Relaxed structures: CsInZnSe2

In CsInZnSe2, every Zn atom was replaced by Cu or Hg. Each began in the structure of CsInZnSe2, and the atoms and the lattice relaxed within its symmetry.

CsInZnSe2 (Cmme), unstable to distortion according to a learned potential, relaxed in LDA+SOC (our DFT code):
{"group": "Cmme", "cell": {"a": 5.755, "b": 14.171, "c": 7.577}, "sites": [["Cs", "4g", 0, 0.25, 0.7971], ["In", "4d", 0, 0, 0.5], ["Se", "8m", 0, 0.1031, 0.1762], ["Zn", "4a", 0.25, 0, 0]]}

CsInZnSe2 (Cmme), unstable to distortion according to a learned potential, relaxed in r2SCAN+SOC (our DFT code):
{"group": "Cmme", "cell": {"a": 5.873, "b": 14.883, "c": 7.774}, "sites": [["Cs", "4g", 0, 0.25, 0.7989], ["In", "4d", 0, 0, 0.5], ["Se", "8m", 0, 0.0987, 0.1758], ["Zn", "4a", 0.25, 0, 0]]}

CsInCuSe2 (Cmme), unstable to distortion according to a learned potential, relaxed in PBEsol (GPAW):
{"group": "Cmme", "cell": {"a": 5.716, "b": 14.782, "c": 7.034}, "sites": [["Cs", "4g", 0, 0.25, 0.7673], ["Cu", "4a", 0.25, 0, 0], ["In", "4d", 0, 0, 0.5], ["Se", "8m", 0, 0.1011, 0.1852]]}

CsInCuSe2 (Cmme), unstable to distortion according to a learned potential, relaxed in LDA+SOC (our DFT code):
{"group": "Cmme", "cell": {"a": 5.653, "b": 14.36, "c": 6.932}, "sites": [["Cs", "4g", 0, 0.25, 0.7629], ["Cu", "4a", 0.25, 0, 0], ["In", "4d", 0, 0, 0.5], ["Se", "8m", 0, 0.1029, 0.1829]]}

CsInCuSe2 (Cmme), unstable to distortion according to a learned potential, relaxed in r2SCAN+SOC (our DFT code):
{"group": "Cmme", "cell": {"a": 5.782, "b": 15.022, "c": 7.17}, "sites": [["Cs", "4g", 0, 0.25, 0.7705], ["Cu", "4a", 0.25, 0, 0], ["In", "4d", 0, 0, 0.5], ["Se", "8m", 0, 0.0982, 0.1856]]}

CsInHgSe2 (Cmme), unstable to distortion according to a learned potential, relaxed in PBEsol (GPAW):
{"group": "Cmme", "cell": {"a": 6.038, "b": 15.081, "c": 7.582}, "sites": [["Cs", "4g", 0, 0.25, 0.7954], ["Hg", "4a", 0.25, 0, 0], ["In", "4d", 0, 0, 0.5], ["Se", "8m", 0, 0.1145, 0.193]]}

CsInHgSe2 (Cmme), unstable to distortion according to a learned potential, relaxed in LDA+SOC (our DFT code):
{"group": "Cmme", "cell": {"a": 5.937, "b": 14.674, "c": 7.413}, "sites": [["Cs", "4g", 0, 0.25, 0.7879], ["Hg", "4a", 0.25, 0, 0], ["In", "4d", 0, 0, 0.5], ["Se", "8m", 0, 0.1175, 0.1915]]}

CsInHgSe2 (Cmme), unstable to distortion according to a learned potential, relaxed in r2SCAN+SOC (our DFT code):
{"group": "Cmme", "cell": {"a": 6.04, "b": 15.436, "c": 7.733}, "sites": [["Cs", "4g", 0, 0.25, 0.7978], ["Hg", "4a", 0.25, 0, 0], ["In", "4d", 0, 0, 0.5], ["Se", "8m", 0, 0.1108, 0.1932]]}
